Relaxed point defects in BaGa12O19 (P63mc)

Each is one defect in a periodic cell, named by the atoms that it adds and removes. Nearby atoms may have rearranged, and its site needn't be the most stable one. Unless it was free, the lattice is the bulk crystal's, which may come from another functional.

One O vacancy (Ba6Ga72O113, charge +2), loosely relaxed in r2SCAN:
191
Lattice="8.7127 5.0303 0 0 10.0606 0 0 0 22.9997" pbc="T T T"
O 1.578 0.931 0.041
O 2.888 3.2 0.04
Ba 5.81 3.355 0.016
O 1.309 5.932 0.04
O 7.135 5.963 0.04
O 5.828 8.23 0.04
Ba 2.904 8.386 0.016
O 7.404 10.962 0.041
Ba 0.001 3.354 0.071
O 4.501 5.952 0.058
O 0.001 8.219 0.059
O 4.213 10.983 0.059
Ga 2.911 5.035 0.302
Ga 0.001 10.055 0.304
Ga 5.804 10.065 0.302
Ga 2.902 1.679 1.432
Ga 0.001 6.706 1.432
Ga 5.812 6.709 1.432
O 0.001 0.002 2.323
O 2.905 5.031 2.321
O 5.811 10.062 2.321
O 1.428 2.532 2.385
O 4.38 2.534 2.375
O 0.001 5.003 2.385
O 5.813 5.003 2.376
O 1.48 7.558 2.375
O 4.335 7.564 2.375
O 7.287 7.562 2.385
O 2.902 10.033 2.376
O 7.235 12.589 2.375
Ga 0.001 1.7 3.318
Ga 1.435 4.183 3.317
Ga 4.38 4.183 3.305
Ga 2.908 6.733 3.305
Ga 1.473 9.209 3.306
Ga 4.336 9.214 3.305
Ga 7.28 9.213 3.317
Ga 5.807 11.763 3.305
Ga 7.243 14.24 3.306
O 0.001 3.356 4.534
O 5.809 3.355 4.528
O 2.906 8.385 4.528
O 1.347 0.777 4.572
O 2.906 3.478 4.571
O 1.561 5.809 4.572
O 4.252 5.809 4.568
O 7.368 5.807 4.572
O 0.001 8.506 4.568
O 5.808 8.508 4.571
O 4.463 10.839 4.568
O 7.154 10.84 4.572
Ga 2.905 1.678 5.144
Ga 0.001 6.708 5.145
Ga 5.809 6.708 5.145
Ga 2.907 5.032 5.782
Ga 0.001 10.059 5.782
Ga 5.807 10.062 5.781
Ga 0 3.354 6.42
Ga 5.809 3.354 6.418
Ga 2.905 8.384 6.418
O 0.001 1.559 6.971
O 2.906 1.677 7.028
O 1.555 4.252 6.972
O 4.255 4.253 6.972
O 2.906 6.59 6.972
O 0 6.71 7.028
O 5.807 6.707 7.028
O 1.35 9.281 6.971
O 4.458 9.283 6.972
O 7.158 9.283 6.972
O 5.807 11.62 6.972
O 7.363 14.311 6.971
Ga 2.91 3.345 8.261
Ga 1.447 5.879 8.26
Ga 4.364 5.874 8.268
Ga 7.249 5.869 8.26
Ga 0 8.375 8.268
Ga 5.802 8.376 8.26
Ga 1.463 10.899 8.26
Ga 4.347 10.905 8.268
Ga 7.265 10.91 8.26
O 0 0.003 9.207
O 1.478 2.501 9.172
O 4.335 2.503 9.181
O 2.902 5.03 9.208
O 0 5.06 9.171
O 5.808 5.057 9.181
O 1.43 7.534 9.181
O 4.378 7.533 9.181
O 7.234 7.531 9.171
O 2.905 10.087 9.18
O 5.81 10.061 9.208
O 7.283 12.564 9.181
Ga 0 3.354 10.035
Ga 5.809 3.354 10.107
Ga 2.904 8.385 10.107
O 0 1.836 11.505
O 1.316 4.115 11.505
O 4.5 4.11 11.516
O 7.119 4.111 11.516
Ba 0 6.722 11.483
Ba 5.799 6.701 11.486
O 2.904 6.873 11.516
O 1.595 9.141 11.516
O 4.214 9.141 11.515
O 7.398 9.144 11.504
Ba 2.915 11.73 11.482
O 5.808 11.903 11.515
Ga 2.915 5.038 11.583
Ga 0 10.05 11.579
Ga 5.798 10.068 11.573
Ga 0 3.355 12.726
Ga 5.809 3.355 12.888
Ga 2.904 8.385 12.888
O 4.322 2.508 13.843
O 2.92 5.042 13.797
O 5.819 5.067 13.843
O 1.426 7.521 13.843
O 4.391 7.538 13.842
O 0 10.045 13.799
O 2.895 10.097 13.843
O 5.793 10.072 13.798
O 7.286 12.552 13.843
O 1.352 2.576 13.995
O 0 4.915 13.995
O 7.362 7.606 13.996
Ga 2.948 3.364 14.791
Ga 7.246 5.829 14.792
Ga 1.481 5.904 14.792
Ga 4.378 5.884 14.768
Ga 0 8.361 14.769
Ga 5.765 8.395 14.79
Ga 1.467 10.859 14.792
Ga 4.335 10.913 14.768
Ga 7.231 10.934 14.791
Ga 0 3.355 15.43
O 0.001 1.522 16.025
O 2.905 1.679 15.997
O 1.588 4.272 16.023
O 0 6.709 15.997
O 5.809 6.709 15.997
O 7.126 9.303 16.025
O 4.264 4.257 16.074
O 2.913 6.596 16.074
O 1.351 9.273 16.075
O 4.449 9.287 16.074
O 5.8 11.627 16.074
O 7.362 14.303 16.075
Ga 5.809 3.355 16.647
Ga 2.905 8.385 16.647
Ga 0 0.024 17.279
Ga 2.885 5.02 17.279
Ga 5.828 10.05 17.279
Ga 2.875 1.695 17.889
Ga 0 6.674 17.889
Ga 5.839 6.726 17.889
O 1.316 0.827 18.485
O 5.808 3.355 18.54
O 2.846 3.48 18.484
O 1.531 5.756 18.484
O 4.272 5.821 18.452
O 7.398 5.858 18.484
O 2.904 8.384 18.541
O 0 8.483 18.452
O 5.866 8.509 18.484
O 7.181 10.789 18.485
O 4.442 10.85 18.452
Ga 4.405 4.223 19.768
Ga 2.955 6.734 19.768
Ga 1.45 9.166 19.768
Ga 4.309 9.253 19.767
Ga 5.759 11.764 19.767
Ga 7.264 14.197 19.768
Ga 0.001 1.552 19.916
Ga 1.561 4.256 19.915
Ga 7.152 9.286 19.916
O 1.395 2.55 20.644
O 0 4.965 20.643
O 7.319 7.58 20.642
O 4.344 2.557 20.679
O 5.852 5.022 20.679
O 2.99 5.081 20.719
O 1.482 7.514 20.679
O 4.37 7.588 20.68
O 0 9.962 20.719
O 2.862 10.051 20.68
O 5.723 10.111 20.72
O 7.231 12.545 20.68
Ga 0 6.719 21.66
Ga 5.8 6.702 21.66
Ga 2.914 11.732 21.66

One O vacancy (Ba6Ga72O113), loosely relaxed in r2SCAN:
191
Lattice="8.7127 5.0303 0 0 10.0606 0 0 0 22.9997" pbc="T T T"
O 1.59 0.918 0.038
O 2.905 3.195 0.038
O 4.496 5.948 0.038
O 7.122 5.948 0.037
O 1.315 5.951 0.037
O 0.002 8.226 0.038
O 5.81 8.224 0.038
O 4.217 10.98 0.037
O 7.4 10.98 0.037
Ga 0.001 0.001 0.206
Ga 2.905 5.031 0.205
Ga 5.809 10.061 0.203
Ga 2.905 1.677 1.409
Ga 0 6.708 1.409
Ga 5.81 6.708 1.409
O 0 0.001 2.311
O 2.905 5.033 2.31
O 5.81 10.061 2.304
O 1.433 2.528 2.362
O 4.378 2.531 2.361
O 0.003 5.005 2.359
O 5.81 5.009 2.363
O 1.473 7.558 2.363
O 4.334 7.559 2.359
O 7.286 7.559 2.359
O 2.904 10.035 2.362
O 7.238 12.592 2.359
Ga 0.002 1.696 3.279
Ga 1.438 4.183 3.279
Ga 4.375 4.186 3.281
Ga 7.244 4.183 3.281
Ga 2.905 6.728 3.28
Ga 1.468 9.212 3.281
Ga 4.341 9.213 3.277
Ga 7.279 9.213 3.276
Ga 5.81 11.758 3.277
O 0.006 3.352 4.503
O 5.809 3.36 4.505
O 2.901 8.383 4.505
O 4.465 10.838 4.548
O 1.346 0.777 4.559
O 2.906 3.478 4.559
O 1.556 5.808 4.562
O 4.253 5.814 4.561
O 7.366 5.812 4.562
O 5.812 8.503 4.552
O 7.16 10.839 4.551
O 8.71 13.533 4.562
Ga 0 6.706 5.144
Ga 5.81 6.71 5.144
Ga 2.908 11.737 5.12
Ga 2.903 5.035 5.773
Ga 8.71 5.031 5.773
Ga 5.814 10.059 5.764
Ga 0.005 3.352 6.391
Ga 5.813 3.358 6.397
Ga 2.904 8.379 6.398
O 4.455 9.271 6.929
O 7.172 9.274 6.939
O 5.817 11.629 6.929
O 0.007 1.565 6.962
O 1.554 4.244 6.962
O 4.263 4.259 6.951
O 7.363 4.251 6.96
O 2.905 6.59 6.96
O 0.005 6.697 7.035
O 5.821 6.71 7.035
O 1.349 9.272 6.951
O 2.909 11.736 7.005
Ga 2.929 3.344 8.243
Ga 1.473 10.884 8.243
Ga 4.35 10.904 8.234
Ga 1.446 5.872 8.281
Ga 4.361 5.871 8.278
Ga 7.255 5.874 8.28
Ga 0.001 8.38 8.278
Ga 5.81 8.374 8.255
Ga 7.271 10.904 8.254
O 5.805 10.064 9.108
O 0.008 0.014 9.177
O 1.527 2.473 9.177
O 2.897 5.018 9.178
O 5.808 5.052 9.183
O 1.434 7.537 9.183
O 4.377 7.535 9.175
O 7.256 7.554 9.2
O 2.914 10.072 9.151
O 8.704 10.062 9.2
O 4.353 12.564 9.151
O 7.282 12.564 9.175
Ga 0.095 3.3 10.063
Ga 2.911 8.395 10.141
Ga 5.803 13.405 10.141
O 1.201 4.143 11.539
O 4.448 4.132 11.538
O 7.108 4.153 11.539
Ba 5.732 6.692 11.506
O 2.861 6.861 11.538
O 8.632 6.951 11.539
O 4.179 9.148 11.538
O 1.553 9.174 11.538
Ba 3.003 11.682 11.502
Ba 8.688 11.813 11.506
O 5.784 11.932 11.538
Ga 5.989 9.958 11.636
Ga 2.855 5.027 11.709
Ga 8.693 5.077 11.709
Ga 5.798 3.348 12.906
Ga 2.905 8.398 12.907
Ga 0.069 3.315 12.982
O 2.883 5.025 13.812
O 8.708 5.053 13.812
O 1.514 2.481 13.862
O 4.339 2.51 13.891
O 5.802 5.061 13.865
O 1.424 7.539 13.866
O 4.372 7.534 13.871
O 7.242 7.554 13.851
O 2.902 10.081 13.89
O 5.794 10.071 13.887
O 8.698 10.074 13.851
O 7.28 12.57 13.871
Ga 2.918 3.338 14.807
Ga 1.424 5.884 14.784
Ga 4.365 5.881 14.782
Ga 7.235 5.887 14.784
Ga 5.801 8.377 14.791
Ga 1.474 10.897 14.806
Ga 4.34 10.91 14.808
Ga 7.264 10.911 14.792
Ga 8.707 13.402 14.783
O 2.903 1.679 16.027
O 5.813 6.717 16.01
O 8.708 11.731 16.01
O 0.002 1.562 16.06
O 1.553 4.249 16.061
O 4.253 4.264 16.069
O 7.363 4.26 16.064
O 2.898 6.585 16.064
O 1.34 9.277 16.069
O 4.454 9.277 16.094
O 7.163 9.28 16.084
O 5.811 11.627 16.094
Ga 0 3.355 16.661
Ga 5.81 3.359 16.652
Ga 2.901 8.381 16.653
Ga 2.901 5.034 17.28
Ga 8.709 5.032 17.28
Ga 5.811 10.06 17.289
Ga 5.809 6.711 17.905
Ga 2.907 11.737 17.917
Ga 8.71 11.736 17.905
O 1.353 0.781 18.46
O 0.004 3.352 18.541
O 5.808 3.36 18.538
O 2.905 3.47 18.461
O 1.548 5.811 18.459
O 4.258 5.817 18.459
O 7.359 5.816 18.458
O 2.9 8.382 18.539
O 5.81 8.498 18.472
O 4.456 10.842 18.474
O 7.164 10.842 18.472
O 8.709 13.526 18.458
Ga 0.001 1.684 19.775
Ga 1.447 4.188 19.775
Ga 4.365 4.19 19.772
Ga 7.254 4.188 19.772
Ga 2.905 6.715 19.773
Ga 1.459 9.217 19.771
Ga 4.352 9.219 19.779
Ga 7.267 9.219 19.781
Ga 5.809 11.744 19.779
O 0 -0.001 20.675
O 1.436 2.525 20.684
O 4.375 2.528 20.684
O 0.002 5.008 20.687
O 2.906 5.031 20.677
O 5.809 5.011 20.682
O 1.469 7.556 20.682
O 4.337 7.556 20.687
O 7.282 7.556 20.686
O 2.903 10.038 20.684
O 5.81 10.061 20.689
O 7.241 12.589 20.686
Ga 2.905 1.677 21.627
Ga 0 6.708 21.627
Ga 5.809 6.707 21.626
Ba 0.002 3.353 22.99
Ba 5.81 3.355 22.989
Ba 2.904 8.385 22.989

One O vacancy (Ba6Ga72O113, charge +1, atomic moments summing to 0.6 μB), loosely relaxed in r2SCAN:
191
Lattice="8.7127 5.0303 0 0 10.0606 0 0 0 22.9997" pbc="T T T"
O 1.588 0.92 0.039
O 2.903 3.198 0.039
O 4.495 5.95 0.038
O 7.122 5.95 0.039
O 1.315 5.953 0.039
O 0 8.227 0.039
O 5.809 8.227 0.038
O 4.217 10.982 0.039
O 7.398 10.982 0.038
Ga -0.001 0.002 0.212
Ga 2.904 5.034 0.211
Ga 5.808 10.063 0.209
Ga 2.904 1.679 1.409
Ga -0.001 6.71 1.409
Ga 5.808 6.71 1.409
O 2.905 5.035 2.315
O 8.712 5.032 2.316
O 5.81 10.063 2.309
O 1.433 2.53 2.367
O 4.375 2.531 2.369
O 0.001 5.009 2.365
O 5.809 5.011 2.368
O 1.471 7.56 2.368
O 4.336 7.561 2.365
O 7.283 7.56 2.365
O 2.903 10.04 2.369
O 7.239 12.591 2.365
Ga 0 1.698 3.277
Ga 1.437 4.186 3.277
Ga 4.374 4.187 3.281
Ga 7.243 4.184 3.28
Ga 2.905 6.731 3.279
Ga 1.468 9.214 3.282
Ga 4.341 9.215 3.278
Ga 7.278 9.215 3.276
Ga 5.809 11.759 3.277
O 0.002 3.355 4.508
O 5.809 3.358 4.513
O 2.903 8.386 4.513
O 1.343 0.781 4.568
O 2.903 3.481 4.568
O 1.556 5.811 4.571
O 4.253 5.817 4.57
O 7.366 5.812 4.571
O 5.812 8.506 4.565
O 4.467 10.839 4.561
O 7.158 10.839 4.565
O 8.709 13.534 4.57
Ga 5.81 6.712 5.144
Ga 2.908 11.738 5.119
Ga 8.712 11.737 5.144
Ga 2.903 5.038 5.772
Ga 8.708 5.032 5.772
Ga 5.813 10.06 5.77
Ga 0.002 3.355 6.384
Ga 2.909 8.382 6.396
Ga 5.814 13.414 6.396
O 0.003 1.57 6.977
O 1.549 4.247 6.976
O 4.266 4.26 6.959
O 2.908 6.593 6.972
O 0.001 6.69 7.049
O 5.826 6.718 7.049
O 1.35 9.271 6.96
O 4.461 9.275 6.961
O 7.169 9.277 6.967
O 5.817 11.623 6.961
O 2.915 11.734 7.015
O 7.363 14.31 6.972
Ga 2.946 3.346 8.228
Ga 1.482 10.87 8.229
Ga 1.442 5.866 8.278
Ga 4.358 5.878 8.27
Ga 7.26 5.882 8.278
Ga 5.811 8.38 8.271
Ga 4.357 10.9 8.256
Ga 7.266 10.901 8.271
Ga 8.707 13.412 8.27
O 0.011 0.019 9.193
O 1.559 2.456 9.176
O 2.896 5.015 9.193
O 5.808 5.068 9.189
O 1.421 7.531 9.189
O 4.38 7.533 9.193
O 7.255 7.562 9.233
O 2.915 10.072 9.171
O 5.812 10.06 9.177
O 8.698 10.061 9.233
O 4.354 12.564 9.17
O 7.284 12.565 9.193
Ga 0.135 3.278 10.019
Ga 5.804 3.364 10.115
Ga 2.895 8.386 10.115
O 1.189 4.132 11.537
O 4.453 4.131 11.536
O 7.099 4.152 11.537
Ba 5.739 6.699 11.494
O 2.86 6.873 11.537
O 8.637 6.969 11.538
O 1.558 9.173 11.537
O 4.168 9.159 11.544
Ba 2.956 11.711 11.486
Ba 8.689 11.806 11.494
O 5.771 11.938 11.544
Ga 2.848 5.031 11.701
Ga 8.688 5.083 11.699
Ga 5.764 10.09 11.737
Ga 5.799 3.372 12.925
Ga 2.887 8.387 12.925
Ga 0.122 3.286 13.015
O 0.001 0.03 13.801
O 2.882 5.019 13.8
O 7.242 7.569 13.813
O 5.802 10.067 13.816
O 8.685 10.069 13.813
O 1.552 2.461 13.861
O 5.802 5.078 13.856
O 1.41 7.532 13.856
O 4.376 7.536 13.854
O 2.911 10.081 13.875
O 4.345 12.565 13.875
O 7.282 12.568 13.854
Ga 2.937 3.335 14.822
Ga 1.42 5.877 14.78
Ga 4.362 5.887 14.785
Ga 7.24 5.897 14.78
Ga 5.802 8.371 14.789
Ga 1.487 10.884 14.822
Ga 4.337 10.913 14.807
Ga 7.271 10.915 14.789
Ga 8.702 13.405 14.785
O 1.548 4.252 16.042
O 7.364 4.258 16.049
O 2.901 6.588 16.049
O 8.712 6.598 16.042
O 5.819 6.722 15.995
O 2.909 11.738 16.026
O 8.707 11.725 15.995
O 4.256 4.264 16.059
O 1.342 9.277 16.059
O 4.462 9.282 16.061
O 7.16 9.284 16.051
O 5.812 11.619 16.062
Ga 5.812 3.357 16.653
Ga 2.905 8.382 16.654
Ga 8.71 8.387 16.667
Ga 2.899 5.038 17.279
Ga 8.706 5.034 17.279
Ga 5.811 10.061 17.285
Ga 2.906 1.677 17.927
Ga 5.809 6.711 17.905
Ga 8.711 11.737 17.905
O 1.548 5.813 18.449
O 4.258 5.818 18.448
O 7.358 5.816 18.448
O 8.709 13.528 18.447
O 1.348 0.784 18.451
O 0 3.355 18.536
O 5.808 3.356 18.53
O 2.901 3.474 18.45
O 2.903 8.385 18.53
O 5.811 8.499 18.454
O 4.458 10.842 18.459
O 7.163 10.842 18.455
Ga 0 1.684 19.779
Ga 1.447 4.19 19.778
Ga 4.363 4.191 19.772
Ga 7.254 4.188 19.774
Ga 2.905 6.716 19.775
Ga 1.458 9.219 19.772
Ga 4.351 9.221 19.778
Ga 7.266 9.22 19.781
Ga 5.809 11.745 19.778
O -0.001 -0.001 20.669
O 1.436 2.526 20.68
O 4.372 2.527 20.677
O 0.001 5.012 20.681
O 2.906 5.033 20.67
O 5.809 5.013 20.677
O 1.468 7.556 20.677
O 4.338 7.558 20.68
O 7.279 7.556 20.682
O 2.902 10.043 20.678
O 5.809 10.062 20.677
O 7.242 12.588 20.681
Ga 2.904 1.678 21.631
Ga 0 6.709 21.63
Ga 5.808 6.708 21.63
Ba 5.805 3.357 22.996
Ba 2.904 8.386 22.996
Ba 8.712 8.389 22.997

Cr in place of one Ga atom (Ba6CrGa71O114, charge +1, atomic moments summing to 1.8 μB), loosely relaxed in r2SCAN:
192
Lattice="8.7127 5.0303 0 0 10.0606 0 0 0 22.9997" pbc="T T T"
O 2.893 3.176 0.037
O 4.524 5.944 0.037
O 7.193 5.915 0.046
O 1.308 5.971 0.036
O 5.829 8.208 0.037
O 0.008 8.301 0.045
Ba 2.924 8.376 0
O 1.531 10.942 0.044
O 4.2 10.98 0.037
O 7.411 11.006 0.037
Ba 5.798 13.404 -0.002
Cr 0.004 10.061 0.12
Ga 2.908 5.032 0.208
Ga 5.813 10.064 0.207
Ga 2.946 1.7 1.446
Ga 0.005 6.669 1.444
Ga 5.78 6.729 1.444
O 0.006 0.003 2.212
O 1.437 2.526 2.338
O 2.909 5.033 2.294
O 5.816 5.011 2.339
O 1.475 7.56 2.338
O 7.286 7.556 2.338
O 2.907 10.041 2.338
O 5.813 10.062 2.295
O 7.249 12.59 2.339
O 4.408 2.544 2.355
O 0.005 4.979 2.355
O 4.315 7.574 2.354
Ga 0.005 1.695 3.261
Ga 1.445 4.174 3.288
Ga 4.385 4.193 3.288
Ga 2.898 6.73 3.289
Ga 1.471 9.216 3.26
Ga 4.338 9.223 3.288
Ga 7.278 9.204 3.289
Ga 5.825 11.76 3.288
Ga 7.252 14.246 3.26
O 1.347 0.777 4.523
O 0.005 3.349 4.494
O 5.819 3.359 4.494
O 2.908 3.474 4.543
O 1.559 5.812 4.544
O 4.258 5.811 4.544
O 7.375 5.807 4.523
O 2.902 8.39 4.494
O 0.004 8.512 4.523
O 5.813 8.504 4.544
O 4.463 10.842 4.543
O 7.162 10.842 4.544
Ga 2.903 1.676 5.14
Ga 0.003 6.715 5.14
Ga 5.818 6.706 5.14
Ga 0.004 0.002 5.761
Ga 2.908 5.032 5.772
Ga 5.812 10.062 5.772
Ga 0.002 3.354 6.398
Ga 5.811 3.355 6.398
Ga 2.906 8.385 6.398
O 0.003 1.563 6.935
O 4.26 4.25 6.942
O 1.553 4.251 6.942
O 7.363 4.251 6.934
O 2.908 6.595 6.942
O 1.355 9.282 6.935
O 4.458 9.279 6.942
O 7.165 9.281 6.942
O 5.81 11.625 6.942
O 2.904 1.677 7.017
O 0.002 6.712 7.016
O 5.814 6.707 7.017
Ga 1.46 0.843 8.262
Ga 2.905 3.347 8.265
Ga 1.446 5.874 8.266
Ga 4.365 5.873 8.266
Ga 7.256 5.873 8.261
Ga 0.001 8.378 8.262
Ga 5.81 8.377 8.266
Ga 4.351 10.904 8.265
Ga 7.268 10.904 8.266
O 0.002 0.001 9.157
O 1.471 2.506 9.171
O 4.341 2.506 9.171
O 2.905 5.031 9.162
O 0.001 5.053 9.172
O 5.811 5.051 9.17
O 1.436 7.538 9.17
O 4.377 7.536 9.173
O 7.246 7.536 9.17
O 2.905 10.081 9.17
O 5.81 10.062 9.162
O 7.28 12.568 9.171
Ga 0.002 3.355 10.124
Ga 5.811 3.355 10.124
Ga 2.906 8.385 10.124
O 0.004 1.837 11.54
O 1.317 4.113 11.538
O 4.499 4.115 11.538
O 7.127 4.114 11.539
Ba 0.006 6.708 11.489
Ba 5.813 6.709 11.489
O 2.907 6.869 11.539
O 1.594 9.145 11.54
O 4.221 9.145 11.538
O 7.403 9.143 11.539
Ba 2.91 11.739 11.489
O 5.813 11.899 11.538
Ga 0.003 0.002 11.716
Ga 2.907 5.032 11.71
Ga 5.811 10.062 11.71
Ga 0.003 3.356 12.912
Ga 5.812 3.355 12.911
Ga 2.908 8.386 12.912
O 0.004 0.002 13.823
O 2.908 5.032 13.819
O 5.812 10.063 13.819
O 1.475 2.505 13.874
O 4.339 2.505 13.873
O 0.004 5.057 13.873
O 5.814 5.055 13.874
O 1.435 7.538 13.875
O 4.382 7.535 13.872
O 7.245 7.535 13.875
O 2.907 10.086 13.875
O 7.285 12.568 13.874
Ga 1.472 0.85 14.789
Ga 2.907 3.337 14.787
Ga 1.44 5.881 14.786
Ga 4.377 5.88 14.785
Ga 7.248 5.88 14.791
Ga 0.003 8.368 14.79
Ga 5.812 8.368 14.786
Ga 4.343 10.91 14.787
Ga 7.28 10.911 14.786
O 2.905 1.677 16.024
O 0.004 6.713 16.024
O 5.816 6.707 16.023
O 0.004 1.556 16.083
O 1.559 4.255 16.076
O 4.255 4.254 16.076
O 7.369 4.254 16.083
O 2.91 6.588 16.076
O 1.35 9.286 16.083
O 4.464 9.283 16.076
O 7.16 9.286 16.075
O 5.811 11.618 16.075
Ga 0.003 3.355 16.648
Ga 5.811 3.355 16.649
Ga 2.907 8.385 16.649
Ga 0.003 0.002 17.288
Ga 2.907 5.032 17.278
Ga 5.811 10.062 17.278
Ga 2.903 1.676 17.906
Ga 0.002 6.713 17.906
Ga 5.815 6.706 17.906
O 1.351 0.78 18.497
O 0.002 3.348 18.547
O 5.817 3.358 18.549
O 2.905 3.467 18.475
O 1.553 5.815 18.475
O 4.263 5.812 18.475
O 7.367 5.809 18.496
O 2.901 8.388 18.548
O 0.002 8.506 18.496
O 5.812 8.497 18.475
O 4.455 10.842 18.475
O 7.165 10.846 18.475
Ga 0.003 1.681 19.79
Ga 1.455 4.182 19.768
Ga 4.368 4.199 19.768
Ga 7.262 4.192 19.791
Ga 2.897 6.712 19.767
Ga 1.457 9.222 19.79
Ga 4.35 9.229 19.768
Ga 7.262 9.212 19.766
Ga 5.821 11.743 19.768
O 1.437 2.524 20.706
O 4.4 2.54 20.688
O 0.002 4.984 20.688
O 2.907 5.031 20.7
O 5.814 5.012 20.705
O 1.472 7.558 20.706
O 4.318 7.569 20.69
O 7.282 7.555 20.705
O 2.905 10.041 20.707
O 5.811 10.061 20.701
O 7.249 12.588 20.705
O 0.004 0.002 20.773
Ga 2.94 1.697 21.596
Ga 0.003 6.67 21.594
Ga 5.78 6.727 21.594
Ba 0.005 3.381 22.996

Cr in place of one Ga atom (Ba6CrGa71O114, atomic moments summing to 2.7 μB), loosely relaxed in r2SCAN:
192
Lattice="8.7127 5.0303 0 0 10.0606 0 0 0 22.9997" pbc="T T T"
O 1.588 0.918 0.042
O 2.903 3.195 0.041
O 1.313 5.95 0.041
O 4.493 5.948 0.041
O 7.122 5.949 0.042
O -0.001 8.226 0.042
O 5.808 8.226 0.041
O 4.217 10.979 0.041
O 7.397 10.979 0.041
Ga 2.903 5.031 0.233
Ga 8.712 5.031 0.236
Ga 5.808 10.061 0.234
Ga 2.904 1.677 1.41
Ga -0.001 6.708 1.41
Ga 5.808 6.708 1.41
O -0.001 0.001 2.315
O 2.904 5.031 2.313
O 5.808 10.061 2.313
O 1.429 2.528 2.366
O 4.377 2.528 2.368
O -0.001 5.006 2.367
O 5.808 5.006 2.368
O 1.473 7.559 2.368
O 4.334 7.559 2.367
O 7.282 7.559 2.367
O 2.903 10.036 2.368
O 7.238 12.589 2.367
Ga -0.001 1.699 3.288
Ga 1.433 4.182 3.287
Ga 4.374 4.182 3.287
Ga 7.241 4.182 3.288
Ga 2.904 6.729 3.287
Ga 1.47 9.212 3.288
Ga 4.338 9.212 3.287
Ga 7.279 9.212 3.287
Ga 5.808 11.759 3.287
O -0.001 3.355 4.515
O 5.807 3.354 4.515
O 2.904 8.384 4.515
O 1.347 0.779 4.564
O 2.903 3.475 4.563
O 1.557 5.808 4.563
O 4.251 5.809 4.563
O 7.365 5.809 4.564
O 5.808 8.506 4.563
O 4.461 10.839 4.563
O 7.155 10.839 4.563
O 8.712 13.535 4.563
Ga 2.904 1.678 5.145
Ga -0.001 6.707 5.145
Ga 5.808 6.708 5.145
Ga -0.001 0 5.778
Ga 2.904 5.031 5.778
Ga 5.808 10.061 5.778
Ga -0.001 3.354 6.406
Ga 5.807 3.354 6.407
Ga 2.904 8.384 6.407
O -0.001 1.564 6.96
O 2.902 1.678 7.032
O 1.55 4.249 6.96
O 7.359 4.248 6.959
O 4.257 4.251 6.96
O 2.904 6.593 6.96
O -0.001 6.706 7.032
O 5.809 6.708 7.032
O 1.352 9.279 6.959
O 4.454 9.28 6.959
O 7.161 9.279 6.959
O 5.807 11.624 6.959
Ga 1.457 0.842 8.272
Ga 2.904 3.348 8.272
Ga 1.446 5.873 8.271
Ga 4.361 5.872 8.274
Ga 7.253 5.872 8.271
Ga 5.807 8.378 8.272
Ga 4.35 10.903 8.273
Ga 7.265 10.903 8.271
Ga 8.712 13.408 8.273
O 1.472 2.504 9.184
O 4.337 2.505 9.182
O 2.903 5.031 9.181
O 8.712 5.031 9.179
O -0.001 5.054 9.183
O 5.807 5.053 9.182
O 1.432 7.535 9.182
O 4.374 7.535 9.182
O 7.24 7.534 9.182
O 2.903 10.083 9.182
O 5.808 10.061 9.178
O 7.279 12.565 9.183
Ga 5.808 3.355 10.129
Ga 2.903 8.385 10.129
Ga 8.711 8.384 10.119
Ba 2.898 1.678 11.5
O 1.316 4.115 11.533
O 4.495 4.113 11.536
O 7.121 4.113 11.536
Ba 5.814 6.71 11.496
O 2.902 6.868 11.536
O 8.711 6.863 11.534
O 1.589 9.141 11.536
O 4.217 9.143 11.537
O 7.395 9.144 11.532
Ba 8.71 11.732 11.505
O 5.807 11.899 11.537
Ga 2.906 5.033 11.711
Ga 5.804 10.063 11.714
Ga 8.711 15.088 11.712
Ga 5.808 3.355 12.912
Ga 2.903 8.385 12.912
Cr 8.711 8.385 12.864
O 2.904 5.032 13.809
O 8.711 5.029 13.808
O 5.805 10.062 13.807
O 1.473 2.503 13.863
O 4.332 2.504 13.861
O 5.807 5.058 13.861
O 1.428 7.533 13.862
O 4.377 7.533 13.861
O 7.236 7.533 13.862
O 2.902 10.088 13.86
O 8.711 10.087 13.864
O 7.282 12.564 13.861
Ga 1.466 0.851 14.781
Ga 2.9 3.335 14.781
Ga 1.432 5.877 14.781
Ga 4.371 5.879 14.785
Ga 7.243 5.882 14.78
Ga 5.809 8.365 14.781
Ga 4.338 10.91 14.784
Ga 7.278 10.908 14.781
Ga 8.711 13.396 14.784
O 2.903 1.678 16.008
O 5.807 6.708 16.008
O 8.711 11.739 16.008
O 1.556 4.254 16.059
O 4.252 4.253 16.059
O 7.364 4.252 16.059
O 2.904 6.588 16.06
O 8.711 6.586 16.058
O 1.347 9.282 16.059
O 4.458 9.284 16.059
O 7.153 9.284 16.058
O 5.806 11.618 16.059
Ga 5.807 3.354 16.643
Ga 2.903 8.384 16.643
Ga 8.711 8.385 16.634
Ga 2.904 5.031 17.274
Ga 8.712 5.031 17.273
Ga 5.807 10.062 17.273
Ga 2.904 1.677 17.9
Ga -0.001 6.707 17.9
Ga 5.808 6.707 17.9
O 1.354 0.782 18.452
O 5.808 3.354 18.529
O 2.904 3.467 18.453
O 1.55 5.813 18.453
O 4.258 5.813 18.453
O 7.357 5.812 18.452
O 2.903 8.384 18.529
O 8.712 8.384 18.524
O 5.807 8.497 18.452
O 4.453 10.843 18.453
O 7.162 10.844 18.452
O 8.712 13.528 18.453
Ga 0 1.684 19.765
Ga 1.445 4.188 19.765
Ga 4.362 4.189 19.767
Ga 7.255 4.189 19.767
Ga 2.904 6.714 19.768
Ga 1.458 9.219 19.767
Ga 4.351 9.219 19.768
Ga 7.267 9.219 19.764
Ga 5.808 11.744 19.767
O 0 0.001 20.665
O 1.433 2.526 20.679
O 4.374 2.526 20.679
O -0.001 5.009 20.677
O 2.903 5.03 20.666
O 5.808 5.009 20.68
O 1.47 7.557 20.68
O 4.337 7.556 20.68
O 7.279 7.556 20.678
O 2.904 10.039 20.68
O 5.809 10.061 20.665
O 7.241 12.587 20.681
Ga 2.904 1.677 21.625
Ga -0.001 6.707 21.625
Ga 5.808 6.708 21.625
Ba 5.805 3.354 22.994
Ba 2.904 8.384 22.994
Ba 8.71 8.387 22.992
